Relaxed surfaces of Mg7Nb18O36 (P-3m1)

Miller indices refer to the conventional cell with roughly a = 8.8 Å, c = 10.5 Å. A slab's termination, or an adsorbate's site, needn't be the most stable one. Unless it was free, the lattice is the bulk crystal's, which may come from another functional.

A (12-32) slab (35 Mg, 90 Nb and 180 O atoms), relaxed in r2SCAN with the first 173 atoms held:
305
Lattice="13.7129 0 0 2.3672 20.3915 0 0 0 30.6171" pbc="T T F"
O 11.081 16.267 11.742
O 4.871 2.806 11.8
O 1.204 9.535 11.885
O 4.008 10.521 11.927
O 7.828 3.771 12.029
O 14.038 17.24 11.995
Nb 2.911 3.55 12.191
O 13.865 5.838 12.171
Nb 12.898 10.344 12.155
O 10.086 12.599 12.205
Nb 9.125 17.152 12.179
O 6.294 19.384 12.178
Mg 5.906 4.555 12.301
Mg 10.876 7.959 12.314
Mg 2.134 11.363 12.326
O 11.667 3.319 12.423
Nb 5.129 12.368 12.437
O 4.113 16.926 12.449
Nb 14.995 19.158 12.449
Nb 8.855 5.574 12.472
O 7.888 10.08 12.457
O 13.925 12.147 12.599
O 10.082 19.07 12.633
O 4.032 5.397 12.701
O 6.836 6.383 12.743
O 3.169 13.112 12.828
O 13.039 20.043 12.886
O 2.971 1.673 13.03
Nb 1.977 6.171 13.024
O 12.834 8.444 12.984
Nb 8.098 19.8 13.039
Mg 4.956 7.221 13.149
Nb 11.919 12.982 13.055
O 9.099 15.298 13.108
Mg 8.743 0.429 13.161
O 10.717 6.056 13.248
Nb 4.166 15.046 13.245
Nb 11.747 1.472 13.29
Nb 7.918 8.203 13.308
O 6.927 12.776 13.314
O 3.129 19.554 13.273
O 3.027 7.979 13.444
O 12.941 14.907 13.476
O 6.857 1.24 13.571
O 9.693 2.246 13.586
O 5.976 8.97 13.681
O 2.176 15.899 13.713
O 11.99 11.101 13.844
Nb 10.998 15.675 13.85
Nb 4.802 2.013 13.867
O 2.074 4.323 13.885
Nb 1.038 8.831 13.913
O 8.2 17.821 13.91
Mg 7.807 3.056 13.996
O 9.818 8.579 14.049
Mg 13.96 16.656 14.009
O 13.578 1.813 14.127
Nb 10.818 4.078 14.118
Nb 6.997 10.895 14.103
Nb 3.227 17.706 14.134
O 6.082 15.433 14.173
O 5.878 3.834 14.272
O 2.034 10.765 14.33
O 12.08 17.494 14.415
O 8.834 4.808 14.525
O 14.884 18.48 14.456
O 4.992 11.73 14.559
O 4.882 0.166 14.734
Nb 3.922 4.719 14.709
O 1.09 6.952 14.708
Nb 13.787 11.509 14.721
O 11.029 13.797 14.701
Nb 10.062 18.303 14.685
Mg 3.07 12.514 14.831
Mg 8.04 15.918 14.844
Mg 13.01 19.322 14.856
O 12.623 4.493 14.979
Nb 9.791 6.725 14.978
O 8.831 11.278 14.953
Nb 6.018 13.533 15.002
O 5.051 18.039 14.987
Nb 16.006 20.327 14.967
O 11.088 20.106 15.128
O 4.879 6.637 15.163
O 14.909 13.356 15.231
O 4 14.342 15.273
O 11.679 0.68 15.357
O 7.835 7.61 15.415
O 9.998 16.403 15.514
Nb 6.716 0.55 15.584
O 3.895 2.865 15.638
Nb 2.895 7.367 15.569
O 13.848 9.632 15.56
Nb 12.853 14.13 15.554
Mg 5.906 8.388 15.691
Mg 2.12 15.18 15.679
O 1.723 0.344 15.844
Nb 12.675 2.613 15.775
O 11.639 7.122 15.802
Nb 8.91 9.431 15.82
O 7.88 14.015 15.777
Nb 5.082 16.162 15.837
O 7.737 2.475 16.006
O 13.904 15.938 15.974
O 4.02 9.199 16.101
O 6.856 10.205 16.116
O 10.686 3.466 16.243
O 3.139 16.929 16.211
Nb 5.795 3.242 16.38
O 2.996 5.388 16.44
Nb 1.966 9.972 16.397
O 12.951 12.282 16.415
Nb 11.914 16.79 16.443
O 9.153 19.06 16.373
Mg 8.757 4.224 16.538
Mg 4.97 11.015 16.526
Nb 7.982 12.037 16.648
O 6.981 16.538 16.579
Nb 4.161 18.854 16.633
O 0.878 3.001 16.703
Nb 11.736 5.274 16.663
O 10.742 9.772 16.657
O 3.041 11.793 16.802
O 6.876 5.062 16.945
O 12.911 18.724 16.86
O 9.681 6.048 16.986
O 5.998 12.767 17.054
O 15.868 19.689 17.089
O 5.825 1.365 17.23
Nb 4.858 5.87 17.215
Nb 14.798 12.678 17.239
O 11.967 14.911 17.238
O 2.046 8.125 17.264
Nb 10.951 19.468 17.25
Mg 11.579 0.081 17.361
Mg 2.836 3.486 17.373
Mg 7.807 6.89 17.386
Nb 0.815 1.101 17.532
O 13.561 5.606 17.516
Nb 10.802 7.895 17.496
O 9.786 12.452 17.509
Nb 6.955 14.684 17.508
O 5.995 19.237 17.483
O 5.885 7.673 17.658
O 2.042 14.596 17.692
O 9.705 0.923 17.761
O 12.509 1.91 17.802
O 8.842 8.639 17.887
O 4.999 15.57 17.945
O 4.794 3.97 18.044
Nb 7.649 1.697 18.083
Nb 3.879 8.509 18.114
Nb 13.771 15.326 18.099
O 11.011 17.591 18.09
Mg 10.629 2.747 18.208
O 14.772 10.824 18.168
Mg 3.07 16.347 18.221
O 2.677 1.583 18.307
Nb 9.839 10.572 18.304
O 8.802 15.081 18.332
Nb 6.074 17.39 18.35
Nb 13.591 3.729 18.367
O 12.6 8.303 18.374
O 8.7 3.505 18.504
O 4.901 10.434 18.536
O 14.897 17.158 18.631
O 4.02 18.164 18.646
O 11.648 4.496 18.741
O 7.849 11.425 18.773
O 3.95 6.627 18.903
Nb 2.958 11.201 18.909
Nb 12.843 17.931 18.927
O 10.114 20.241 18.944
O 9.899 1.162 7.343
Nb 12.158 19.97 8.15
O 14.915 17.367 8.177
O 8.889 3.726 8.257
O 7.277 19.652 8.623
O 7.917 0.099 8.72
O 13.957 19.857 8.898
Mg 6.041 0.844 9.039
Nb 8.881 2.057 9.033
O 4.027 13.134 9.034
Nb 14.975 15.73 8.991
Nb 5.414 20.168 9.013
O 7.926 6.337 9.154
O 4.083 1.71 9.313
O 6.878 2.649 9.411
O 10.045 15.368 9.358
O 13.076 16.265 9.622
Nb 2.08 2.451 9.693
O 3.044 15.669 9.673
O 5.28 18.448 9.705
Nb 8.204 15.697 9.825
Mg 11.145 16.93 9.821
O 10.733 2.183 9.901
Mg 5.046 3.524 9.855
Nb 7.963 4.548 9.905
Nb 4.103 11.509 9.879
Nb 14.093 18.098 9.936
O 6.987 8.97 10.018
O 12.017 18.792 10.023
O 3.091 4.19 10.089
O 9.205 17.858 10.137
O 12.881 11.256 10.205
O 6.048 5.151 10.408
O 5.865 11.528 10.533
O 2.192 12.107 10.482
Nb 7.159 18.671 10.509
O 2.013 0.586 10.606
Nb 1.192 5.052 10.57
Mg 13.991 12.809 10.631
O 8.118 14.073 10.555
Mg 10.198 19.66 10.616
Nb 6.99 7.094 10.697
Nb 11.046 11.626 10.744
O 2.178 18.412 10.721
Nb 10.817 0.331 10.785
O 9.764 4.839 10.769
Nb 3.221 13.918 10.766
O 14.872 14.672 10.919
O 5.9 0.039 10.966
O 2.119 6.932 10.972
O 12.045 13.679 11.027
O 7.165 16.738 11.083
O 8.873 0.988 11.168
O 5.042 7.95 11.313
Nb 10.054 14.41 11.345
Nb 3.957 0.941 11.364
O 1.046 3.029 11.362
Nb 13.968 7.625 11.387
O 11.009 9.794 11.406
Mg 3.169 8.636 11.522
O 5.022 14.252 11.515
Mg 13.02 15.467 11.494
O 12.745 0.699 11.603
Nb 9.812 2.945 11.59
O 8.918 7.481 11.614
Nb 6.13 9.659 11.599
Nb 2.304 16.541 11.626
Mg 0.972 1.148 12.359
Nb 6.731 4.349 18.946
Mg 5.899 12.197 19.028
O 13.91 13.306 19.043
Mg 15.763 19.054 18.994
Nb 12.645 6.36 19.146
O 8.008 17.706 19.105
Nb 5.033 20.041 19.062
O 1.819 4.067 19.164
Nb 8.854 13.242 19.165
O 13.885 19.697 19.197
O 7.688 6.309 19.374
O 4.06 13.035 19.518
O 6.86 13.988 19.536
O 0.767 0.292 19.571
O 10.644 7.259 19.571
O 11.896 11.014 19.733
Nb 9.582 0.153 19.84
O 6.791 2.464 19.795
Nb 5.737 6.974 19.753
O 3.004 9.279 19.82
Nb 2.082 13.776 19.811
Nb 7.906 16.064 19.827
Mg 8.72 8.043 19.911
Mg 13.882 11.189 19.876
Mg 4.92 14.941 19.897
Nb 1.62 2.202 20.018
O 0.794 6.746 20.004
O 13.044 16.12 19.99
O 10.495 2.148 20.113
Nb 11.738 8.994 20.059
O 10.714 13.634 20.112
O 3.027 15.691 20.124
O 6.074 16.469 20.328
O 9.709 9.882 20.381
O 13.445 3.105 20.469
O 6.888 8.885 20.533
O 11.999 18.687 20.514
O 5.826 5.128 20.638
O 1.962 11.862 20.629
Nb 8.594 2.762 20.652
Mg 11.501 3.782 20.671
Nb 4.758 9.599 20.65
Mg 7.709 10.729 20.676
Nb 14.826 16.14 20.694
Nb 0.768 4.858 20.8
O 13.63 9.389 20.815
Nb 10.584 11.992 20.823
O 5.805 11.432 20.922
O 9.686 4.659 21.119
O 12.503 5.615 21.205
O 8.737 12.316 21.177
O 8.644 0.967 21.363
Nb 3.878 11.993 21.426
Nb 7.686 5.278 21.484
Mg 10.531 6.46 21.482
Nb 13.531 7.544 21.513
O 14.846 14.562 21.553
O 4.973 7.887 21.74
O 8.658 7.216 21.804
O 11.649 8.045 21.93
O 7.693 3.59 22.263
O 3.736 10.359 22.305
Nb 6.78 7.725 22.407
O 6.708 6.123 23.195

A (12-31) slab (28 Mg, 72 Nb and 144 O atoms), relaxed in r2SCAN:
244
Lattice="13.7129 0 0 0.4692 18.5312 0 0 0 25.9424" pbc="T T F"
O 11.339 8.873 6.909
O 10.441 5.212 7.518
Nb 10.914 6.996 7.518
O 6.791 13.644 7.538
O 5.781 7.71 7.593
O 1.931 11.465 7.562
O 6.656 17.562 7.552
Nb 5.736 1.044 7.684
O 1.007 1.402 7.678
Nb 1.546 13.411 7.687
Mg 6.675 15.574 7.661
O 10.402 13.779 7.791
O 4.057 0.47 8.046
O 13.421 12.796 8.109
Nb 13.075 0.939 8.218
Nb 4.169 7.142 8.162
O 7.795 5.153 8.338
Nb 8.596 13.411 8.298
O 8.549 15.541 8.274
O 12.713 2.815 8.421
O 3.789 9.145 8.434
Nb 12.419 9.24 8.429
Mg 3.668 11.169 8.448
O 3.604 13.362 8.429
O 7.653 1.072 8.494
O 12.7 7.162 8.468
Mg 8.44 17.623 8.544
O 2.723 3.569 8.57
O 7.545 9.751 8.634
Nb 3.386 15.48 8.552
O 12.094 15.975 8.612
Nb 7.52 3.291 8.672
Mg 11.632 12.61 8.942
O 5.736 2.584 9.008
Mg 5.568 13.261 9.143
O 1.537 14.799 9.096
Nb 1.023 2.916 9.159
O 4.595 5.594 9.19
Nb 5.824 9.105 9.174
Nb 0.662 11.351 9.249
Nb 10.383 15.347 9.242
O 9.469 3.243 9.336
Nb 9.45 5.399 9.326
O 0.712 9.14 9.329
O 5.531 11.191 9.251
O 9.353 11.893 9.321
O 5.397 15.407 9.252
Nb 5.289 17.539 9.327
O 13.979 17.964 9.344
Mg 0.724 7.005 9.386
O 0.835 5.012 9.464
O 10.154 17.386 9.487
O 12.324 10.8 9.611
O 2.709 7.064 9.824
Mg 11.433 3.031 9.929
O 3.416 16.967 10.037
O 11.646 0.938 10.149
Nb 2.801 4.838 10.085
Nb 7.521 11.028 10.144
Nb 12.18 17.255 10.127
Mg 2.649 9.116 10.153
O 2.556 11.203 10.184
O 7.349 13.175 10.161
O 11.546 5.065 10.288
Nb 11.466 7.271 10.283
Nb 2.499 13.435 10.317
O 7.324 17.578 10.29
Nb 6.646 1.175 10.401
O 1.796 1.415 10.439
O 6.555 7.656 10.378
O 11.232 13.856 10.419
O 0.623 12.673 10.785
O 4.727 0.402 10.933
O 9.597 6.626 10.866
Nb 13.595 0.82 11.047
O 13.558 2.963 10.984
Nb 4.719 6.92 11.008
Mg 13.44 4.993 11.149
O 13.401 7.113 11.132
O 4.536 9.019 11.073
Nb 9.344 13.192 11.071
O 4.525 13.398 11.135
Nb 13.327 9.315 11.214
O 9.303 15.38 11.201
Nb 4.384 15.509 11.214
O 8.645 0.999 11.275
Nb 8.498 3.184 11.289
O 3.647 3.52 11.283
O 13.081 15.939 11.331
Mg 9.206 17.45 11.257
O 8.416 9.749 11.356
Mg 3.299 18.432 11.592
O 11.47 8.659 11.781
O 2.514 14.817 11.801
O 6.69 2.522 11.935
Nb 6.571 9.017 11.948
Mg 10.626 0.99 12.012
Nb 1.783 2.845 11.961
O 10.51 3.027 11.981
O 1.69 4.957 12.023
O 1.677 9.246 12.017
Mg 6.37 13.297 12.037
Nb 11.264 15.237 12.031
O 11.17 17.443 11.995
Nb 10.493 5.193 12.111
O 6.489 11.224 12.07
Nb 1.519 11.372 12.099
Nb 6.22 17.572 12.146
O 5.601 5.598 12.208
O 6.344 15.383 12.176
O 1.362 17.988 12.224
O 10.269 11.826 12.272
O 13.368 10.694 12.698
O 4.313 16.96 12.706
O 8.613 4.631 12.845
Nb 3.735 4.895 12.807
O 12.525 0.868 12.936
O 3.65 7.09 12.903
Mg 3.572 9.179 12.916
Nb 8.441 11.118 12.918
O 8.286 13.314 12.888
Nb 13.169 17.268 12.892
O 12.534 5.141 13.006
Nb 3.374 13.422 13.025
Mg 8.242 15.362 13.027
O 8.165 17.45 13.039
Nb 7.61 1.114 13.136
O 2.733 1.378 13.097
Nb 12.359 7.273 13.05
O 3.529 11.227 13.054
O 7.501 7.581 13.236
O 12.16 13.846 13.245
O 5.744 0.412 13.734
O 10.453 6.553 13.718
O 1.546 12.715 13.671
Nb 0.853 0.817 13.831
Nb 5.594 6.968 13.796
O 5.471 9.157 13.767
Nb 10.296 13.169 13.844
O 9.656 1.053 13.919
Mg 0.72 5.019 13.931
O 0.645 7.098 13.948
Nb 0.551 9.304 13.911
Mg 5.445 11.244 13.905
O 5.326 13.317 13.872
O 10.138 15.295 13.925
O 0.836 2.983 13.962
Nb 9.562 3.165 13.981
O 4.656 3.488 14.007
Nb 5.243 15.524 13.995
O 9.301 9.724 14.141
O 14.058 15.882 14.162
Mg 8.516 6.109 14.35
O 12.447 8.602 14.611
O 3.399 14.792 14.586
O 7.699 2.49 14.659
Nb 2.847 2.826 14.653
O 2.7 5.011 14.668
Mg 2.609 7.09 14.685
Nb 7.431 9.032 14.728
O 2.512 9.161 14.741
Nb 12.201 15.226 14.729
Mg 11.618 1.017 14.793
O 7.29 11.143 14.807
O 12.127 17.428 14.81
Nb 11.464 5.189 14.895
Nb 2.471 11.349 14.871
O 7.279 15.522 14.869
Nb 7.095 17.621 14.934
O 11.5 3.047 14.958
O 6.619 5.607 15.01
O 2.218 17.915 15.076
O 11.192 11.868 15.157
O 9.549 4.595 15.503
Nb 4.7 4.835 15.541
O 0.583 10.684 15.524
Nb 9.316 11.105 15.626
O 5.26 16.884 15.565
O 13.513 0.945 15.654
O 4.491 6.963 15.652
Nb 14.061 17.27 15.659
O 13.412 5.072 15.793
Nb 13.348 7.286 15.815
O 4.466 11.366 15.781
O 9.259 13.337 15.758
Nb 4.294 13.513 15.798
Mg 9.166 15.424 15.79
Nb 8.545 1.171 15.857
O 8.399 7.574 15.905
Mg 13.626 2.979 16.014
O 9.106 17.477 16.118
O 13.204 13.741 16.331
O 10.51 0.997 16.479
O 1.661 7.155 16.455
Nb 1.896 0.61 16.617
O 1.877 2.766 16.607
O 11.548 6.577 16.599
Nb 6.526 7.002 16.615
O 2.462 12.647 16.621
O 11.102 15.401 16.613
Mg 11.091 17.536 16.557
O 6.417 9.134 16.69
Nb 1.431 9.193 16.7
Nb 11.152 13.19 16.694
O 6.284 13.35 16.691
O 6.75 0.415 16.752
Nb 10.323 3.093 16.784
O 10.278 9.742 16.846
Mg 6.247 11.279 16.799
Nb 5.991 15.435 16.768
O 5.609 3.425 16.935
Mg 13.896 11.931 17.001
Nb 3.825 2.719 17.27
O 13.433 8.566 17.33
O 4.27 14.79 17.309
O 8.623 2.441 17.372
O 3.693 4.938 17.448
Mg 3.374 6.918 17.398
Nb 8.429 9.061 17.39
O 12.346 3.194 17.521
O 8.211 11.179 17.513
Mg 8.146 13.372 17.494
Nb 13.109 15.301 17.514
O 8.026 15.396 17.508
O 12.828 17.379 17.475
O 3.551 0.857 17.604
Nb 3.219 11.13 17.645
Nb 11.983 5.07 17.724
O 3.266 9 17.668
O 12.107 11.745 17.833
Nb 7.646 17.399 17.781
O 7.289 5.539 17.896
O 1.413 10.762 18.151
O 10.338 4.608 18.264
Nb 5.61 4.965 18.258
Mg 5.139 8.967 18.281
Nb 10.269 11.13 18.256
O 6.034 16.831 18.349
O 0.905 0.797 18.424
O 5.158 6.979 18.39
O 5.023 10.897 18.404
O 9.884 13.076 18.38
Nb 0.9 17.544 18.425
O 0.476 15.668 19.033

A (11-20) slab (21 Mg, 54 Nb and 108 O atoms), relaxed in r2SCAN:
183
Lattice="10.5001 0 0 0 15.2766 0 0 0 29.5156" pbc="T T F"
O 8.987 5.95 7.47
O 1.513 9.327 7.47
Nb 7.863 4.511 7.564
Nb 2.637 10.766 7.564
O 6.368 5.982 7.654
O 4.132 9.294 7.654
Mg 5.25 7.638 7.823
O 8.996 3.412 8.743
O 1.504 11.865 8.743
O 6.511 3.527 8.854
O 3.912 6.71 8.917
O 6.588 8.567 8.917
O 3.99 11.75 8.854
Nb 7.758 1.815 8.991
Nb 7.894 6.924 8.969
Nb 2.607 8.353 8.969
Nb 2.742 13.462 8.991
Mg 5.208 5.069 9.085
O 1.338 6.88 9.094
O 9.162 8.396 9.094
Mg 5.292 10.208 9.085
O 9.072 0.94 10.274
O 1.428 14.337 10.274
Nb 2.572 0.656 10.404
O 6.554 0.862 10.393
O 1.471 4.263 10.369
Nb 7.914 4.281 10.411
Nb 2.586 5.907 10.395
O 6.544 5.91 10.413
O 9.099 6.03 10.372
O 1.401 9.247 10.372
O 3.956 9.367 10.413
Nb 7.914 9.369 10.395
Nb 2.587 10.996 10.411
O 9.029 11.013 10.369
O 3.946 14.415 10.393
Nb 7.928 14.621 10.404
O 4.013 4.389 10.508
Mg 0 7.638 10.451
O 6.487 10.888 10.508
O 1.431 1.63 11.65
O 9.069 13.646 11.65
Mg 5.25 0 11.718
O 3.951 1.626 11.786
Nb 7.941 1.778 11.842
O 9.095 3.443 11.833
Nb 2.53 3.47 11.767
O 1.375 6.8 11.796
O 9.125 8.477 11.796
O 1.405 11.834 11.833
Nb 7.97 11.806 11.767
Nb 2.559 13.499 11.842
O 6.549 13.651 11.786
O 6.546 3.463 11.919
Mg 5.244 5.111 11.923
O 3.962 6.741 11.93
Nb 7.86 6.816 11.86
Nb 2.64 8.46 11.86
O 6.538 8.536 11.93
Mg 5.256 10.165 11.923
O 3.954 11.813 11.919
O 6.533 0.89 13.198
O 3.943 4.158 13.226
O 6.557 11.118 13.226
O 3.967 14.387 13.198
Nb 2.62 0.845 13.28
Mg 5.24 2.542 13.273
O 1.43 4.18 13.256
Nb 7.916 4.279 13.329
Nb 2.577 5.918 13.33
O 6.511 5.991 13.267
O 9.076 5.962 13.28
Mg 5.25 7.638 13.325
O 1.424 9.314 13.28
O 3.989 9.285 13.267
Nb 7.923 9.359 13.33
Nb 2.584 10.998 13.329
O 9.07 11.096 13.256
Mg 5.26 12.735 13.273
Nb 7.88 14.432 13.28
O 9.137 0.813 13.351
O 1.363 14.464 13.351
Mg 0 0 14.758
O 1.362 1.589 14.758
Nb 7.866 1.698 14.758
O 3.968 1.757 14.758
O 6.505 3.317 14.758
Nb 2.571 3.363 14.758
O 9.07 3.371 14.758
O 1.399 6.769 14.758
O 3.965 6.845 14.758
Nb 7.924 6.801 14.758
O 6.535 8.431 14.758
Nb 2.576 8.476 14.758
O 9.101 8.507 14.758
O 1.43 11.906 14.758
Nb 7.929 11.914 14.758
O 3.995 11.959 14.758
O 6.532 13.519 14.758
Nb 2.634 13.579 14.758
O 9.138 13.687 14.758
Nb 2.62 0.845 16.236
O 9.137 0.813 16.165
Mg 5.24 2.542 16.243
Nb 7.916 4.279 16.186
Nb 2.577 5.918 16.185
O 6.511 5.991 16.249
O 9.076 5.962 16.236
Mg 5.25 7.638 16.191
O 1.424 9.314 16.236
O 3.989 9.285 16.249
Nb 7.923 9.359 16.185
Nb 2.584 10.998 16.186
Mg 5.26 12.735 16.243
Nb 7.88 14.432 16.236
O 1.363 14.464 16.165
O 6.533 0.89 16.318
O 1.43 4.18 16.26
O 3.943 4.158 16.29
O 6.557 11.118 16.29
O 9.07 11.096 16.26
O 3.967 14.387 16.318
O 6.546 3.463 17.597
Mg 5.244 5.111 17.593
O 3.962 6.741 17.586
O 6.538 8.536 17.586
Mg 5.256 10.165 17.593
O 3.954 11.813 17.597
O 3.951 1.626 17.73
Nb 7.941 1.778 17.673
O 9.095 3.443 17.682
Nb 2.53 3.47 17.749
O 1.375 6.8 17.72
Nb 7.86 6.816 17.655
Nb 2.64 8.46 17.655
O 9.125 8.477 17.72
O 1.405 11.834 17.682
Nb 7.97 11.806 17.749
Nb 2.559 13.499 17.673
O 6.549 13.651 17.73
Mg 5.25 0 17.798
O 1.431 1.63 17.866
O 9.069 13.646 17.866
O 4.013 4.389 19.007
O 6.487 10.888 19.007
Nb 2.572 0.656 19.112
O 6.554 0.862 19.123
O 1.471 4.263 19.146
Nb 7.914 4.281 19.105
Nb 2.586 5.907 19.121
O 6.544 5.91 19.102
O 9.099 6.03 19.144
Mg 0 7.638 19.065
O 1.401 9.247 19.144
O 3.956 9.367 19.102
Nb 7.914 9.369 19.121
Nb 2.587 10.996 19.105
O 9.029 11.013 19.146
O 3.946 14.415 19.123
Nb 7.928 14.621 19.112
O 9.072 0.94 19.242
O 1.428 14.337 19.242
Mg 5.208 5.069 20.431
O 1.338 6.88 20.422
O 9.162 8.396 20.422
Mg 5.292 10.208 20.431
Nb 7.758 1.815 20.524
Nb 7.894 6.924 20.547
Nb 2.607 8.353 20.547
Nb 2.742 13.462 20.524
O 3.912 6.71 20.598
O 6.588 8.567 20.598
O 6.511 3.527 20.661
O 3.99 11.75 20.661
O 8.996 3.412 20.773
O 1.504 11.865 20.773
Mg 5.25 7.638 21.693
O 6.368 5.982 21.862
O 4.132 9.294 21.862
Nb 7.863 4.511 21.951
O 8.987 5.95 22.046
O 1.513 9.327 22.046
Nb 2.637 10.766 21.951
